Relaxed crystal structures

ScZrGe (Pnma), relaxed in r2SCAN:
{"group": "Pnma", "cell": {"a": 7.18, "b": 3.906, "c": 8.607}, "sites": [["Zr", "4c", 0.0396, 0.25, 0.1605], ["Sc", "4c", 0.1339, 0.25, 0.5642], ["Ge", "4c", 0.2508, 0.25, 0.8608]]}

ScZrGe (P4/nmm), relaxed in r2SCAN:
{"group": "P4/nmm", "origin": 1, "cell": {"a": 4.071, "c": 7.55}, "sites": [["Sc", "2c", 0, 0.5, 0.651], ["Zr", "2a", 0, 0, 0], ["Ge", "2c", 0, 0.5, 0.2784]]}

YZrGe (P4/nmm), relaxed in r2SCAN:
{"group": "P4/nmm", "origin": 1, "cell": {"a": 4.194, "c": 7.919}, "sites": [["Y", "2c", 0, 0.5, 0.6528], ["Zr", "2a", 0, 0, 0], ["Ge", "2c", 0, 0.5, 0.263]]}

ScNbGe (Pnma), relaxed in r2SCAN:
{"group": "Pnma", "cell": {"a": 7.072, "b": 3.718, "c": 8.601}, "sites": [["Sc", "4c", 0.0508, 0.25, 0.1699], ["Nb", "4c", 0.1243, 0.25, 0.5557], ["Ge", "4c", 0.2431, 0.25, 0.8605]]}

ScNbGe (P-62m), relaxed in r2SCAN:
{"group": "P-62m", "cell": {"a": 7.12, "c": 3.864}, "sites": [["Nb", "3f", 0.2477, 0, 0], ["Sc", "3g", 0.5997, 0, 0.5], ["Ge", "2c", "1/3", "2/3", 0], ["Ge", "1b", 0, 0, 0.5]]}
